Relaxed point defects in CrSi2O7 (C2)

Each is one defect in a periodic cell, named by the atoms that it adds and removes. Nearby atoms may have rearranged, and its site needn't be the most stable one. Unless it was free, the lattice is the bulk crystal's, which may come from another functional.

One O vacancy (Cr6O41Si12, net moment 2 μB), relaxed in r2SCAN:
59
Lattice="-8.7446 -5.0032 0.9859 -1.4621 7.5048 -6.8889 1.4621 -22.5143 6.8889" pbc="T T T"
Si -2.863 4.962 -6.188
O -2.503 0.362 -4.591
O -6.886 -2.419 -4.188
O -4.269 1.998 -3.383
O -4.219 -3.008 -3.348
Cr -2.925 1.233 -3.153
Cr -2.969 -3.924 -3.147
O -8.506 -0.582 -3.144
O -8.524 -5.692 -3.042
O -1.737 -2.996 -2.888
Cr -7.298 -6.621 -2.754
Cr -7.252 -1.451 -2.796
O -1.812 2.28 -2.813
O -6.053 -5.712 -2.487
O -6.061 -0.492 -2.47
O -3.074 0.132 -1.821
O -2.704 -9.614 -1.738
O -3.21 -4.925 -1.743
O -7.589 -7.603 -1.355
O -7.581 -2.428 -1.399
Si -2.889 -9.977 -0.17
O -0.054 -7.302 -0.133
Si -3.008 -5.051 -0.13
O -2.482 -11.511 0.106
O -2.524 -1.534 0.129
O -2.559 -6.566 0.181
O -1.788 -14.03 0.338
Si -7.322 -12.642 0.302
O -4.431 -9.775 0.256
Si -7.368 -7.647 0.258
O -1.84 -4.054 0.351
O -4.354 -14.676 0.465
O -6.955 -4.126 0.476
O -6.175 -6.635 0.645
O -4.381 -4.715 0.645
O -6.117 -16.646 0.672
O -6.932 -14.153 0.708
Si -1.362 -12.515 0.68
O -6.953 -9.149 0.665
O -1.898 -9.033 0.694
Si -1.381 -7.508 0.754
O -6.208 -11.648 0.916
O -8.67 -17.198 1.01
O -8.724 -7.213 1.002
Si -5.739 -15.148 1.131
Si -5.748 -10.121 1.116
Si -5.863 -5.127 1.121
O -1.3 -17.426 2.311
O -1.255 -12.37 2.299
O -5.996 -20.079 2.74
O -5.559 -15.141 2.751
O 0.496 -15.645 3.437
O -2.182 -15.16 3.409
Cr -1.11 -16.271 3.623
Cr -6.86 -19.636 4.194
O -7.278 -18.135 4.26
O -5.844 -19.998 5.578
Si -1.472 -22.532 6.683
Si -5.873 -25.101 7.092
